Relaxed structures from a DFT study of a free-standing (010) film of 6 cation layers cut from polar orthorhombic (Pca21) ZrO2; polar axis c, with 2 HCl taken up on each face per 27 Å² cell

They can include metastable forms, forms that only their symmetry keeps from distorting, and reference structures, such as a clean host or a free molecule. Many lattices were held, and may come from another functional. Learned potentials proposed many of the starting structures, and made any amorphous part.

A film (4 Cl, 4 H, 24 O and 12 Zr atoms), relaxed in r2SCAN+rVV10:
44
Lattice="5.0847 0 0 0 5.2732 0 0 0 31" pbc="T T F"
Cl 4.148 2.96 6.99
Cl 1.606 4.954 6.99
H 4.045 0.306 7.637
H 1.502 2.334 7.637
O 4.221 0.515 8.567
O 1.678 2.125 8.567
Zr 1.179 0.17 9.309
Zr 3.721 2.469 9.31
O 5.038 3.863 10.238
O 2.496 4.049 10.238
O 2.483 1.294 10.688
O 5.025 1.345 10.688
Zr 1.229 2.806 11.621
Zr 3.771 5.106 11.621
O 3.123 3.31 12.585
O 0.581 4.601 12.586
O 3.126 0.675 13.36
O 0.584 1.963 13.36
Zr 1.243 0.169 14.327
Zr 3.785 2.469 14.326
O 5.059 3.876 15.294
O 2.516 4.034 15.293
O 5.059 1.24 15.706
O 2.516 1.398 15.707
Zr 1.243 2.805 16.673
Zr 3.785 5.106 16.673
O 3.126 3.311 17.64
O 0.584 4.599 17.64
O 3.123 0.673 18.415
O 0.58 1.964 18.414
Zr 1.228 0.169 19.379
Zr 3.77 2.469 19.379
O 2.481 3.93 20.312
O 5.024 3.981 20.312
O 5.037 1.226 20.762
O 2.495 1.412 20.762
Zr 1.178 2.805 21.691
Zr 3.72 5.105 21.69
O 4.22 3.151 22.433
O 1.677 4.761 22.433
H 4.044 2.942 23.363
H 1.501 4.97 23.363
Cl 4.147 0.322 24.009
Cl 1.605 2.316 24.01

A film (4 Cl, 4 H, 24 O and 12 Zr atoms), relaxed in r2SCAN+rVV10:
44
Lattice="5.0847 0 0 0 5.2732 0 0 0 31" pbc="T T F"
Cl 4.13 2.943 6.981
Cl 1.588 4.937 6.983
H 4.025 0.289 7.631
H 1.484 2.318 7.628
O 4.202 0.5 8.56
O 1.66 2.11 8.558
Zr 1.161 0.157 9.301
Zr 3.704 2.457 9.301
O 5.021 3.849 10.23
O 2.478 4.036 10.23
O 2.465 1.281 10.68
O 5.008 1.331 10.68
Zr 1.212 2.793 11.613
Zr 3.754 5.094 11.613
O 3.105 3.297 12.578
O 0.563 4.587 12.578
O 3.11 0.663 13.351
O 0.567 1.95 13.35
Zr 1.228 0.157 14.317
Zr 3.77 2.458 14.317
O 5.044 3.862 15.287
O 2.501 4.025 15.287
O 5.043 1.225 15.696
O 2.501 1.389 15.695
Zr 1.226 2.793 16.666
Zr 3.769 5.095 16.665
O 3.103 3.306 17.64
O 0.56 4.58 17.64
O 3.093 0.668 18.396
O 0.55 1.943 18.396
Zr 1.208 0.156 19.376
Zr 3.751 2.457 19.376
O 5.018 3.912 20.323
O 2.476 3.972 20.323
O 2.477 1.328 20.754
O 5.019 1.282 20.754
Zr 1.234 2.786 21.699
Zr 3.776 5.099 21.7
O 3.286 3.143 22.453
O 0.742 4.737 22.455
H 3.452 2.951 23.387
H 0.907 4.926 23.391
Cl 3.353 0.314 24.019
Cl 0.811 2.289 24.016
